Relaxed structures from a DFT study of these cases:
- RuO4 adsorbed on a full inhibitor layer of butanethiol (bound by BuSH → C4H9S* + ½ H2; 6.1 per nm²) on bare Cu(111)
- the reaction RuO4 → RuO3* + O* at a full inhibitor layer of butanethiol (bound by BuSH → C4H9S* + ½ H2; 6.1 per nm²) on bare Cu(111)
- the reaction [C4H8S]H* + RuO4 → [C4H8S]ORuO2(OH)* at a full inhibitor layer of butanethiol (bound by BuSH → C4H9S* + ½ H2; 6.1 per nm²) on bare Cu(111)
- RuO4 adsorbed on a full inhibitor layer of butanethiol (bound by BuSH → C4H9S* + ½ H2; 6.1 per nm²), less one molecule per cell, on bare Cu(111)

They can include metastable forms and reference structures, such as a clean host or a free molecule. Learned potentials proposed many of the starting structures, and made any amorphous part.

A slab (C36Cu108H81O4RuS9), relaxed in r2SCAN+rVV10 with the first 54 atoms held:
239
Lattice="13.0813 0 0 -6.5407 11.3288 0 0 0 30" pbc="T T F"
Cu 2.907 0 6
Cu 7.267 0 6
Cu 11.628 0 6
Cu 0.727 1.259 6
Cu 5.087 1.259 6
Cu 9.448 1.259 6
Cu -1.454 2.518 6
Cu 2.907 2.518 6
Cu 7.267 2.518 6
Cu 0.727 3.776 6
Cu 5.087 3.776 6
Cu 9.448 3.776 6
Cu -1.454 5.035 6
Cu 2.907 5.035 6
Cu 7.267 5.035 6
Cu -3.634 6.294 6
Cu 0.727 6.294 6
Cu 5.087 6.294 6
Cu -1.454 7.553 6
Cu 2.907 7.553 6
Cu 7.267 7.553 6
Cu -3.634 8.811 6
Cu 0.727 8.811 6
Cu 5.087 8.811 6
Cu -5.814 10.07 6
Cu -1.453 10.07 6
Cu 2.907 10.07 6
Cu 1.454 0 8.056
Cu 5.814 0 8.056
Cu 10.174 0 8.056
Cu -0.727 1.259 8.056
Cu 3.634 1.259 8.056
Cu 7.994 1.259 8.056
Cu 1.454 2.518 8.056
Cu 5.814 2.518 8.056
Cu 10.174 2.518 8.056
Cu -0.727 3.776 8.056
Cu 3.634 3.776 8.056
Cu 7.994 3.776 8.056
Cu -2.907 5.035 8.056
Cu 1.454 5.035 8.056
Cu 5.814 5.035 8.056
Cu -0.727 6.294 8.056
Cu 3.634 6.294 8.056
Cu 7.994 6.294 8.056
Cu -2.907 7.553 8.056
Cu 1.454 7.553 8.056
Cu 5.814 7.553 8.056
Cu -5.087 8.811 8.056
Cu -0.727 8.811 8.056
Cu 3.634 8.811 8.056
Cu -2.907 10.07 8.056
Cu 1.454 10.07 8.056
Cu 5.814 10.07 8.056
Cu 2.167 1.248 10.131
Cu 6.527 1.249 10.132
Cu 10.887 1.25 10.129
Cu -0.001 2.518 10.091
Cu 4.359 2.515 10.091
Cu 8.719 2.518 10.092
Cu 2.18 3.757 10.092
Cu 6.54 3.757 10.091
Cu 10.901 3.759 10.091
Cu -0.012 5.026 10.131
Cu 4.347 5.024 10.129
Cu 8.709 5.026 10.13
Cu -2.18 6.295 10.094
Cu 2.178 6.293 10.092
Cu 6.539 6.292 10.089
Cu 0 7.534 10.097
Cu 4.36 7.532 10.091
Cu 8.72 7.533 10.091
Cu -2.191 8.8 10.131
Cu 2.167 8.801 10.129
Cu 6.526 8.801 10.128
Cu -4.362 10.069 10.089
Cu -0.001 10.068 10.092
Cu 4.359 10.07 10.089
Cu -2.181 11.311 10.092
Cu 2.179 11.31 10.093
Cu 6.539 11.312 10.09
Cu 5.092 1.25 12.147
Cu 0.732 1.253 12.144
Cu 9.454 1.253 12.144
Cu -1.444 2.561 12.138
Cu 2.916 2.557 12.141
Cu 7.276 2.558 12.142
Cu 0.736 3.72 12.145
Cu 5.097 3.718 12.139
Cu 9.457 3.721 12.143
Cu -1.445 5.032 12.143
Cu 2.916 5.026 12.143
Cu 7.276 5.027 12.139
Cu -3.623 6.333 12.144
Cu 0.737 6.331 12.145
Cu 5.098 6.331 12.142
Cu 2.919 7.492 12.14
Cu 7.274 7.495 12.138
Cu -3.625 8.803 12.137
Cu 0.741 8.804 12.147
Cu 5.087 8.803 12.141
Cu -5.809 10.111 12.132
Cu -1.446 10.107 12.137
Cu 2.919 10.113 12.138
Cu -3.627 11.27 12.144
Cu 0.733 11.271 12.145
Cu 5.096 11.272 12.14
Cu -1.444 7.502 12.155
S 3.564 1.24 13.906
S 7.931 1.248 13.902
S 12.279 1.242 13.899
S 1.406 5.011 13.908
S 5.757 5.025 13.9
S 10.121 5.018 13.908
S -0.747 8.804 13.915
S 3.529 8.8 13.903
S 7.932 8.799 13.887
H 0.933 0.269 15.249
H 5.321 0.29 15.249
H -1.157 4.115 15.226
H 3.226 4.107 15.205
H 7.582 4.19 15.232
H -3.416 7.832 15.244
H 5.329 7.879 15.205
H -3.333 9.603 15.249
H 5.359 9.65 15.214
H 9.665 0.309 15.28
H 1.009 2.038 15.268
H 5.353 2.061 15.29
H 9.736 2.079 15.26
C 6.914 5.047 15.348
H -1.177 5.885 15.267
H 3.159 5.875 15.305
H 7.51 5.96 15.253
H 0.948 7.788 15.29
C -4.006 8.747 15.343
C 4.714 8.775 15.325
H 1.048 9.558 15.34
C 0.338 1.18 15.357
C 4.703 1.184 15.367
C 9.068 1.221 15.365
C -1.799 4.99 15.354
C 2.561 4.961 15.359
C 0.365 8.707 15.4
C -0.461 1.203 16.647
C 8.262 1.272 16.65
C 6.131 4.999 16.645
H -1.228 7.922 16.599
H 7.551 7.95 16.623
C -4.817 8.781 16.623
C 3.961 8.78 16.641
H -5.421 9.695 16.646
H 3.228 0.305 16.659
H 7.558 0.432 16.674
H 11.917 0.362 16.659
C 3.901 1.171 16.655
H -1.075 2.111 16.678
H 3.255 2.056 16.691
H 7.649 2.181 16.657
H 1.192 3.933 16.655
H 9.882 4.049 16.682
H 5.535 4.079 16.677
C 1.779 4.859 16.654
C -2.579 4.953 16.654
H 1.049 5.675 16.706
H -3.277 5.798 16.686
H 5.41 5.825 16.671
H 3.285 7.917 16.684
C -0.469 8.709 16.668
H -1.021 9.654 16.739
H 3.321 9.67 16.696
H 1.046 0.24 17.845
H 9.894 2.027 17.841
H 3.429 4.101 17.812
H 7.758 4.247 17.837
H -1.041 5.89 17.835
H 7.629 5.988 17.831
H -3.359 7.781 17.834
H 5.549 7.866 17.761
C 4.907 8.751 17.838
H 5.58 9.615 17.787
H 5.432 0.25 17.856
H 9.696 0.293 17.923
C 0.43 1.146 17.884
C 4.789 1.138 17.896
C 9.138 1.236 17.9
H 1.136 1.983 17.86
H 5.47 1.997 17.879
H -0.977 4.146 17.851
C 2.681 4.9 17.886
C -1.671 4.994 17.881
C 7.034 5.069 17.873
H 3.249 5.838 17.884
H 0.889 7.525 17.858
C 0.36 8.481 17.932
C -3.946 8.706 17.871
H -3.218 9.526 17.856
H 1.136 9.251 18.028
H -1.47 7.92 18.911
H 3.324 0.273 19.246
H 12.03 0.33 19.247
H 7.521 0.658 19.227
C 3.992 1.137 19.194
C -0.361 1.175 19.185
C 8.329 1.392 19.18
H 7.864 2.381 19.234
H 1.366 3.824 19.239
C 1.912 4.771 19.195
C -2.444 4.981 19.193
C 6.256 5.018 19.181
H -3.141 5.823 19.248
H 3.508 7.873 19.245
H 7.622 7.921 19.218
C -0.53 8.419 19.177
C 4.172 8.737 19.167
C -4.75 8.751 19.164
H -5.325 9.677 19.241
H 3.374 2.035 19.277
H -0.954 2.091 19.264
H 5.676 4.093 19.259
H 10.05 4.065 19.297
H 1.185 5.578 19.312
H 5.552 5.851 19.259
H 3.56 9.632 19.302
H -0.817 9.424 19.524
H -1.77 5.054 20.048
H 6.924 5.064 20.044
H -4.101 8.689 20.038
H 4.863 8.685 20.011
H 1.002 9.919 20.013
H 0.299 1.132 20.053
H 4.649 1.104 20.065
H 8.945 1.256 20.07
H 2.584 4.815 20.054
O 0.003 7.618 20.214
O 1.429 9.861 20.877
O 2.574 7.272 21.546
Ru 1.134 8.155 21.643
O 0.197 8.307 23.033

A slab (C32Cu108H72O4RuS8), relaxed in r2SCAN+rVV10 with the first 54 atoms held:
225
Lattice="13.0813 0 0 -6.5407 11.3288 0 0 0 27.5" pbc="T T F"
Cu 2.907 0 6
Cu 7.267 0 6
Cu 11.628 0 6
Cu 0.727 1.259 6
Cu 5.087 1.259 6
Cu 9.448 1.259 6
Cu -1.454 2.518 6
Cu 2.907 2.518 6
Cu 7.267 2.518 6
Cu 0.727 3.776 6
Cu 5.087 3.776 6
Cu 9.448 3.776 6
Cu -1.454 5.035 6
Cu 2.907 5.035 6
Cu 7.267 5.035 6
Cu -3.634 6.294 6
Cu 0.727 6.294 6
Cu 5.087 6.294 6
Cu -1.454 7.553 6
Cu 2.907 7.553 6
Cu 7.267 7.553 6
Cu -3.634 8.811 6
Cu 0.727 8.811 6
Cu 5.087 8.811 6
Cu -5.814 10.07 6
Cu -1.453 10.07 6
Cu 2.907 10.07 6
Cu 1.454 0 8.055
Cu 5.814 0 8.055
Cu 10.174 0 8.055
Cu -0.727 1.259 8.055
Cu 3.634 1.259 8.055
Cu 7.994 1.259 8.055
Cu 1.454 2.518 8.055
Cu 5.814 2.518 8.055
Cu 10.174 2.518 8.055
Cu -0.727 3.776 8.055
Cu 3.634 3.776 8.055
Cu 7.994 3.776 8.055
Cu -2.907 5.035 8.055
Cu 1.454 5.035 8.055
Cu 5.814 5.035 8.055
Cu -0.727 6.294 8.055
Cu 3.634 6.294 8.055
Cu 7.994 6.294 8.055
Cu -2.907 7.553 8.055
Cu 1.454 7.553 8.055
Cu 5.814 7.553 8.055
Cu -5.087 8.811 8.055
Cu -0.727 8.811 8.055
Cu 3.634 8.811 8.055
Cu -2.907 10.07 8.055
Cu 1.454 10.07 8.055
Cu 5.814 10.07 8.055
Cu 10.887 1.248 10.129
Cu 2.162 1.251 10.128
Cu 6.525 1.252 10.134
Cu -0.002 2.518 10.095
Cu 4.352 2.518 10.093
Cu 8.718 2.518 10.096
Cu 2.17 3.77 10.129
Cu 6.537 3.758 10.092
Cu 10.91 3.755 10.098
Cu 4.357 5.026 10.115
Cu 8.736 5.026 10.101
Cu -2.172 6.295 10.097
Cu 2.169 6.28 10.131
Cu 6.536 6.292 10.092
Cu 0.001 7.53 10.099
Cu 4.354 7.531 10.094
Cu 8.72 7.531 10.097
Cu -2.192 8.802 10.128
Cu 2.162 8.8 10.128
Cu 6.526 8.798 10.134
Cu -4.365 10.068 10.092
Cu -0.002 10.067 10.093
Cu 4.353 10.061 10.085
Cu -2.188 11.318 10.089
Cu 2.177 11.31 10.094
Cu 6.541 11.31 10.094
Cu -0.014 5.026 10.156
Cu 5.084 1.266 12.144
Cu 5.101 3.716 12.147
Cu 9.484 3.703 12.138
Cu 7.369 5.028 12.077
Cu 5.103 6.335 12.148
Cu -3.596 6.35 12.142
Cu -3.634 8.814 12.147
Cu 5.086 8.788 12.14
Cu -5.82 10.102 12.15
Cu -1.465 10.145 12.124
Cu 2.891 10.101 12.135
Cu 5.075 11.235 12.122
Cu -3.65 11.279 12.136
Cu 0.722 11.276 12.148
Cu 0.708 1.246 12.155
Cu 9.442 1.24 12.15
Cu -1.45 2.531 12.152
Cu 2.89 2.563 12.154
Cu 7.278 2.565 12.151
Cu 0.712 3.764 12.177
Cu -1.468 5.027 12.181
Cu 2.948 5.027 12.152
Cu 0.716 6.287 12.187
Cu -1.447 7.52 12.153
Cu 2.893 7.489 12.153
Cu 7.279 7.491 12.153
Cu 0.711 8.805 12.153
S 6.005 5.021 13.799
S 12.208 1.119 13.895
S 3.567 1.244 13.882
S 7.918 1.25 13.912
S 10.012 5.021 13.92
S 3.572 8.8 13.88
S 7.941 8.801 13.912
S -0.864 8.929 13.895
O 3.157 5.013 14.043
O 0.758 3.649 14.076
O 0.751 6.373 14.091
Ru 1.592 5.009 14.908
H 1.022 1.716 15.227
H 5.363 2.103 15.226
H 5.366 7.904 15.207
H 1.035 8.323 15.22
H 5.267 0.335 15.306
H 9.616 0.28 15.306
C 0.264 0.943 15.345
H 9.737 2.046 15.27
H -1.285 4.128 15.252
H -1.284 5.901 15.258
H -3.331 7.98 15.272
C 4.697 8.757 15.346
C 0.274 9.092 15.345
H -3.441 9.747 15.318
H 5.291 9.673 15.3
H 0.738 10.078 15.264
H -5.808 11.288 15.256
C 9.044 1.209 15.381
C 4.683 1.258 15.356
H 7.489 4.125 15.429
C -1.914 5.014 15.364
C 6.847 5.01 15.429
H 7.494 5.892 15.436
C -4.019 8.821 15.386
H 5.2 4.135 16.503
H 5.197 5.88 16.501
C -0.519 1.108 16.633
C 3.867 1.361 16.629
H -1.085 2.046 16.592
H 3.29 2.294 16.621
O 1.639 4.988 16.615
C 5.857 5.009 16.577
H 3.302 7.727 16.615
H -1.071 7.978 16.587
C 3.883 8.657 16.622
C -0.505 8.916 16.633
H 11.82 0.306 16.722
H 3.133 0.547 16.657
H 7.498 0.486 16.689
C 8.243 1.29 16.667
H 7.675 2.227 16.688
H 9.736 4.134 16.709
C -2.686 5.011 16.669
H -3.346 5.887 16.713
H 7.687 7.803 16.686
C -4.823 8.739 16.669
H 3.153 9.475 16.651
H 7.515 9.544 16.691
H -1.248 9.716 16.732
H 1.063 1.981 17.789
H -1.089 4.139 17.822
H -1.087 5.879 17.823
H 5.474 7.883 17.849
H 1.081 8.033 17.778
H 1.023 0.231 17.855
H 9.703 0.264 17.869
H 5.335 0.386 17.868
C 0.386 1.123 17.86
C 9.129 1.197 17.906
C 4.739 1.306 17.88
H 9.87 2.004 17.883
H 5.461 2.129 17.855
C -1.752 5.01 17.876
C 6.577 5.011 17.923
H -3.2 8.019 17.888
C 4.758 8.711 17.871
C -3.941 8.826 17.911
C 0.405 8.892 17.857
H 5.36 9.627 17.855
H -3.366 9.759 17.88
H 1.043 9.784 17.855
H 7.24 4.139 17.98
H 7.238 5.886 17.977
H 4.972 4.13 19.082
C 5.616 5.012 19.103
H 4.965 5.889 19.076
H 3.237 0.522 19.237
C -0.396 1.186 19.166
C 8.334 1.26 19.203
C 3.921 1.372 19.163
H -1.017 2.085 19.209
H 3.315 2.282 19.194
C -2.518 5.01 19.192
H 3.328 7.753 19.191
H -0.993 7.923 19.205
C 3.941 8.657 19.155
C -4.74 8.759 19.206
C -0.371 8.822 19.165
H 3.264 9.513 19.225
H 12.021 0.323 19.271
H 7.618 0.436 19.267
H 7.767 2.192 19.275
H 9.918 4.13 19.271
H -3.161 5.892 19.272
H 7.776 7.826 19.274
H -5.458 9.581 19.269
H -1.034 9.685 19.28
H 0.272 1.202 20.029
H 4.562 1.364 20.047
H -1.844 5.009 20.05
H 4.583 8.665 20.038
H 0.3 8.798 20.026
H 8.991 1.201 20.074
H 6.149 5.018 20.056
H -4.086 8.818 20.079

A slab (C32Cu108H72O4RuS8), relaxed in r2SCAN+rVV10 with the first 54 atoms held:
225
Lattice="13.0813 0 0 -6.5407 11.3288 0 0 0 27.5" pbc="T T F"
Cu 2.907 0 6
Cu 7.267 0 6
Cu 11.628 0 6
Cu 0.727 1.259 6
Cu 5.087 1.259 6
Cu 9.448 1.259 6
Cu -1.454 2.518 6
Cu 2.907 2.518 6
Cu 7.267 2.518 6
Cu 0.727 3.776 6
Cu 5.087 3.776 6
Cu 9.448 3.776 6
Cu -1.454 5.035 6
Cu 2.907 5.035 6
Cu 7.267 5.035 6
Cu -3.634 6.294 6
Cu 0.727 6.294 6
Cu 5.087 6.294 6
Cu -1.454 7.553 6
Cu 2.907 7.553 6
Cu 7.267 7.553 6
Cu -3.634 8.811 6
Cu 0.727 8.811 6
Cu 5.087 8.811 6
Cu -5.814 10.07 6
Cu -1.453 10.07 6
Cu 2.907 10.07 6
Cu 1.454 0 8.055
Cu 5.814 0 8.055
Cu 10.174 0 8.055
Cu -0.727 1.259 8.055
Cu 3.634 1.259 8.055
Cu 7.994 1.259 8.055
Cu 1.454 2.518 8.055
Cu 5.814 2.518 8.055
Cu 10.174 2.518 8.055
Cu -0.727 3.776 8.055
Cu 3.634 3.776 8.055
Cu 7.994 3.776 8.055
Cu -2.907 5.035 8.055
Cu 1.454 5.035 8.055
Cu 5.814 5.035 8.055
Cu -0.727 6.294 8.055
Cu 3.634 6.294 8.055
Cu 7.994 6.294 8.055
Cu -2.907 7.553 8.055
Cu 1.454 7.553 8.055
Cu 5.814 7.553 8.055
Cu -5.087 8.811 8.055
Cu -0.727 8.811 8.055
Cu 3.634 8.811 8.055
Cu -2.907 10.07 8.055
Cu 1.454 10.07 8.055
Cu 5.814 10.07 8.055
Cu 6.536 1.246 10.124
Cu 10.884 1.246 10.123
Cu 2.166 1.256 10.126
Cu -0.008 2.498 10.105
Cu 4.364 2.509 10.103
Cu 8.717 2.509 10.081
Cu 2.182 3.769 10.104
Cu 6.545 3.764 10.094
Cu 10.902 3.754 10.12
Cu -0.037 4.992 10.099
Cu 4.358 5.034 10.109
Cu 8.708 5.032 10.1
Cu -2.179 6.282 10.103
Cu 2.182 6.285 10.095
Cu 6.538 6.305 10.088
Cu 0.004 7.543 10.089
Cu 4.345 7.555 10.126
Cu 8.72 7.551 10.124
Cu -2.192 8.8 10.111
Cu 2.145 8.802 10.143
Cu 6.523 8.812 10.091
Cu -4.352 10.081 10.113
Cu 0.012 10.059 10.127
Cu 4.346 10.072 10.071
Cu -6.522 11.316 10.123
Cu -2.183 11.313 10.108
Cu 2.178 11.306 10.099
Cu 0.67 6.218 12.036
Cu 7.281 2.585 12.146
Cu 0.689 3.716 12.15
Cu 5.117 3.742 12.122
Cu 9.425 3.734 12.092
Cu 7.285 5.08 12.128
Cu -3.653 6.351 12.141
Cu 5.07 6.398 12.143
Cu -1.451 7.503 12.11
Cu 7.215 7.569 12.126
Cu 5.079 8.85 12.134
Cu -1.418 10.131 12.126
Cu 2.886 10.05 12.144
Cu 5.12 11.324 12.103
Cu 2.906 0.044 12.183
Cu 0.748 1.241 12.231
Cu 9.444 1.249 12.154
Cu 5.143 1.275 12.158
Cu 2.958 2.488 12.167
Cu 11.605 2.509 12.184
Cu -1.46 5.002 12.232
Cu 2.968 5.091 12.208
Cu 2.879 7.545 12.183
Cu -3.558 8.874 12.17
Cu -5.779 10.07 12.17
Cu 0.761 11.285 12.155
Cu 0.708 8.78 12.314
O 2.185 3.759 13.324
S 5.793 5.1 13.837
S 7.932 1.358 13.925
S 10.054 5.113 13.899
O 0.262 5.828 13.877
O 1.985 8.006 13.885
S -4.974 8.746 13.923
S -1.071 8.903 13.931
S 4.339 10.062 13.908
S 4.089 0.793 14.074
S -0.527 1.718 14.062
Ru 1.963 6.232 14.363
H 3.506 3.045 14.802
H 1.133 3.161 15.043
H 0.968 9.614 15.035
H -0.474 3.88 15.13
H -4.455 10.747 15.138
H 9.895 0.884 15.238
C 4.119 2.245 15.22
H 5.167 2.562 15.211
H 9.549 2.624 15.186
H 7.487 6.05 15.243
H 3.918 8.076 15.193
C 9.106 1.635 15.332
C 0.087 2.956 15.279
H -1.49 6.308 15.284
H 5.63 8.532 15.256
C 4.606 8.908 15.326
C -0.079 9.582 15.34
C -5.163 9.936 15.328
H 6.906 10.345 15.281
H 7.44 4.278 15.354
C 6.829 5.185 15.364
C -2.539 6.044 15.423
H -3.141 6.956 15.413
H -0.458 10.599 15.468
O 2.955 5.613 15.573
H 0.08 7.708 16.365
H 5.346 6.192 16.546
C 8.349 1.517 16.641
H 2.628 1.587 16.626
C 3.681 1.888 16.628
H -2.144 4.318 16.634
H 5.242 4.455 16.612
C 5.955 5.285 16.599
C -0.272 8.726 16.575
H -3.82 8.9 16.633
C -4.869 9.222 16.634
C 4.339 9.655 16.619
H 3.324 10.068 16.584
H 7.866 0.535 16.687
H 0.433 1.429 16.747
H 7.539 2.257 16.665
C -0.088 2.392 16.676
H 9.272 4.862 16.693
C -2.774 5.213 16.667
H 7.608 8.308 16.705
H 5.013 10.517 16.696
H -1.341 8.648 16.81
H -1.146 2.175 16.868
H -2.253 11.169 16.93
H 5.584 1.006 17.076
H 3.723 2.822 17.207
C 4.532 0.832 17.328
H 1.474 3.626 17.497
H 1.541 9.371 17.524
C 0.448 3.339 17.747
H -0.132 4.269 17.734
H -4.565 11.032 17.747
H 10.04 0.951 17.847
H 9.73 2.675 17.819
H 3.788 7.918 17.757
C 4.483 8.761 17.845
C 0.479 9.287 17.778
C -5.132 10.102 17.85
C 9.239 1.699 17.866
H 7.403 4.373 17.904
C 6.778 5.274 17.884
C -2.474 6.008 17.935
H 7.472 6.124 17.886
H -1.437 6.357 17.902
H -3.098 6.909 17.949
H 5.49 8.325 17.859
H 6.894 10.391 17.868
H 0.127 10.304 17.98
C 4.368 0.851 18.842
H 0.696 7.416 18.852
C 0.32 8.428 19.025
H 3.323 0.725 19.136
C 0.4 2.707 19.131
C 5.902 5.312 19.129
H 5.282 6.211 19.145
C 4.233 9.516 19.144
H 7.98 0.598 19.25
C 8.453 1.581 19.165
H 1.036 1.818 19.171
H 7.657 2.33 19.212
H -2.067 4.317 19.232
H 5.229 4.451 19.154
C -2.705 5.204 19.208
H -3.695 9.164 19.173
C -4.76 9.411 19.153
H 3.228 9.946 19.159
H 4.943 0.055 19.322
H 4.709 1.804 19.256
H 9.34 4.867 19.28
H -0.731 8.347 19.314
H 7.763 8.478 19.275
H 4.942 10.34 19.263
H -0.616 2.389 19.384
H 0.738 3.396 19.907
H 0.868 8.847 19.872
H 9.094 1.72 20.037
H 6.501 5.297 20.042
H 4.33 8.864 20.014
H -4.972 10.041 20.019
H -2.483 5.796 20.098

A slab (C32Cu108H72O4RuS8), relaxed in r2SCAN+rVV10 with the first 54 atoms held:
225
Lattice="13.0813 0 0 -6.5407 11.3288 0 0 0 27.5" pbc="T T F"
Cu 2.907 0 6
Cu 7.267 0 6
Cu 11.628 0 6
Cu 0.727 1.259 6
Cu 5.087 1.259 6
Cu 9.448 1.259 6
Cu -1.454 2.518 6
Cu 2.907 2.518 6
Cu 7.267 2.518 6
Cu 0.727 3.776 6
Cu 5.087 3.776 6
Cu 9.448 3.776 6
Cu -1.454 5.035 6
Cu 2.907 5.035 6
Cu 7.267 5.035 6
Cu -3.634 6.294 6
Cu 0.727 6.294 6
Cu 5.087 6.294 6
Cu -1.454 7.553 6
Cu 2.907 7.553 6
Cu 7.267 7.553 6
Cu -3.634 8.811 6
Cu 0.727 8.811 6
Cu 5.087 8.811 6
Cu -5.814 10.07 6
Cu -1.453 10.07 6
Cu 2.907 10.07 6
Cu 1.454 0 8.055
Cu 5.814 0 8.055
Cu 10.174 0 8.055
Cu -0.727 1.259 8.055
Cu 3.634 1.259 8.055
Cu 7.994 1.259 8.055
Cu 1.454 2.518 8.055
Cu 5.814 2.518 8.055
Cu 10.174 2.518 8.055
Cu -0.727 3.776 8.055
Cu 3.634 3.776 8.055
Cu 7.994 3.776 8.055
Cu -2.907 5.035 8.055
Cu 1.454 5.035 8.055
Cu 5.814 5.035 8.055
Cu -0.727 6.294 8.055
Cu 3.634 6.294 8.055
Cu 7.994 6.294 8.055
Cu -2.907 7.553 8.055
Cu 1.454 7.553 8.055
Cu 5.814 7.553 8.055
Cu -5.087 8.811 8.055
Cu -0.727 8.811 8.055
Cu 3.634 8.811 8.055
Cu -2.907 10.07 8.055
Cu 1.454 10.07 8.055
Cu 5.814 10.07 8.055
Cu 6.533 1.246 10.12
Cu 10.891 1.232 10.128
Cu 2.172 1.267 10.134
Cu -0.005 2.513 10.063
Cu 4.345 2.505 10.139
Cu 8.722 2.511 10.097
Cu 6.549 3.746 10.099
Cu 2.186 3.764 10.1
Cu 10.902 3.753 10.093
Cu -0.027 5.036 10.094
Cu 4.38 5.016 10.092
Cu 8.714 5.021 10.123
Cu -2.177 6.292 10.095
Cu 2.172 6.311 10.124
Cu 6.544 6.289 10.104
Cu -0.007 7.537 10.083
Cu 4.346 7.523 10.139
Cu 8.729 7.534 10.091
Cu 2.175 8.775 10.127
Cu 6.546 8.793 10.117
Cu -4.361 10.081 10.098
Cu -0.005 10.064 10.109
Cu 4.367 10.061 10.103
Cu -2.187 11.301 10.095
Cu 2.171 11.301 10.079
Cu 6.539 11.302 10.104
Cu -2.188 8.809 10.154
Cu 2.958 5.053 12.043
Cu 2.859 0.045 12.147
Cu 5.104 1.233 12.132
Cu 9.451 1.201 12.134
Cu 0.703 1.27 12.123
Cu 11.619 2.512 12.116
Cu 0.672 3.755 12.061
Cu 7.316 4.998 12.142
Cu -3.616 6.326 12.135
Cu 0.679 6.314 12.13
Cu 0.727 8.779 12.127
Cu 5.162 8.765 12.12
Cu 2.871 10.041 12.087
Cu 7.28 2.521 12.159
Cu 5.103 3.679 12.156
Cu 9.46 3.677 12.151
Cu -1.499 5.012 12.162
Cu 5.139 6.296 12.159
Cu -1.479 7.51 12.155
Cu 7.305 7.471 12.151
Cu -3.645 8.828 12.154
Cu -5.787 10.108 12.154
Cu -1.449 10.07 12.212
Cu 0.737 11.248 12.153
Cu 5.08 11.242 12.2
Cu 2.875 2.547 12.271
Cu 2.894 7.532 12.418
O 0.557 4.969 13.589
O 2.988 5.967 13.77
S 4.243 0.203 13.934
S 7.991 1.184 13.921
S 12.366 1.214 13.924
S 5.891 4.896 13.895
S 10.034 4.963 13.917
S 7.898 8.719 13.94
S 3.925 9.05 13.936
S -0.508 8.483 13.972
O 2.627 3.113 14.088
Ru 2.019 4.689 14.741
H 1.505 1.111 14.893
H 9.884 0.325 15.14
H 1.295 7.301 15.091
H -3.338 7.642 15.069
C 0.521 0.792 15.243
H 5.663 1.697 15.166
H -1.408 3.745 15.179
H 5.402 7.685 15.231
C 9.178 1.134 15.339
H 9.724 2.081 15.316
H 7.425 3.703 15.303
C -1.886 4.714 15.337
H -1.118 5.484 15.26
C 0.702 8.184 15.338
C -3.941 8.523 15.301
H 1.367 9.052 15.328
H -3.296 9.404 15.254
H -6.036 11.031 15.318
C 4.669 1.289 15.369
H 3.938 2.099 15.353
C 6.918 4.667 15.409
H 7.676 5.453 15.385
C 4.424 8.12 15.455
H 3.703 7.311 15.589
H 0.182 2.562 16.398
O 1.741 4.922 16.399
H 5.199 9.861 16.45
C 0.142 1.477 16.539
C 8.429 0.936 16.642
H 5.294 3.956 16.628
H 9.606 4.065 16.635
C -2.647 4.783 16.645
H -0.644 7.142 16.647
C -4.649 8.401 16.638
C 4.471 9.062 16.641
H -1.136 11.038 16.626
H 1.393 11.286 16.635
C 4.63 0.484 16.651
H 7.63 1.682 16.722
C 6.057 4.741 16.655
H 5.513 5.692 16.669
H -3.11 5.772 16.745
H 7.853 7.469 16.664
C -0.02 8.043 16.663
H 7.704 9.214 16.743
H -2.871 11.288 16.715
H 12.189 1.227 16.806
H -0.703 8.888 16.799
H 3.497 9.552 16.753
H 2.103 1.344 17.382
C 1.081 1.096 17.679
H 1.615 7.113 17.698
H -2.943 7.64 17.721
H 1.056 0.009 17.83
H 10.162 0.323 17.764
H -1.38 3.478 17.783
C -1.746 4.506 17.845
H -0.853 5.138 17.789
H 5.807 7.862 17.827
C 0.949 7.97 17.84
C -3.681 8.443 17.818
H 1.579 8.868 17.84
H -3.109 9.376 17.78
C 9.347 1.047 17.857
C 4.806 1.354 17.891
H 5.781 1.85 17.854
H 9.818 2.036 17.862
H 4.059 2.156 17.882
H 7.433 3.657 17.911
C 6.897 4.614 17.923
H 7.675 5.387 17.92
C 4.825 8.336 17.936
H 4.107 7.525 18.1
H 0.826 2.898 18.847
C 0.742 1.816 18.977
H 5.525 10.105 18.979
C 4.835 9.271 19.138
C 4.686 0.548 19.177
C 8.602 0.821 19.166
H 5.296 3.952 19.228
C -2.464 4.715 19.172
C 6.066 4.726 19.194
H 5.561 5.694 19.244
H -0.379 6.942 19.213
H 8.122 7.399 19.231
C 0.221 7.855 19.173
C -4.396 8.334 19.158
H -1.113 11.074 19.204
H 1.594 11.161 19.185
H 3.697 0.088 19.257
H -0.282 1.595 19.294
H 7.808 1.561 19.301
H 9.739 4.068 19.25
H -2.809 5.747 19.277
H -0.457 8.699 19.324
H -5.107 9.155 19.289
H 3.842 9.694 19.312
H 1.413 1.52 19.786
H 9.272 0.891 20.025
H -1.81 4.493 20.018
H 0.92 7.831 20.012
H -3.692 8.366 19.991
H 5.142 8.752 20.048
H 4.838 1.172 20.061
H 6.687 4.625 20.087
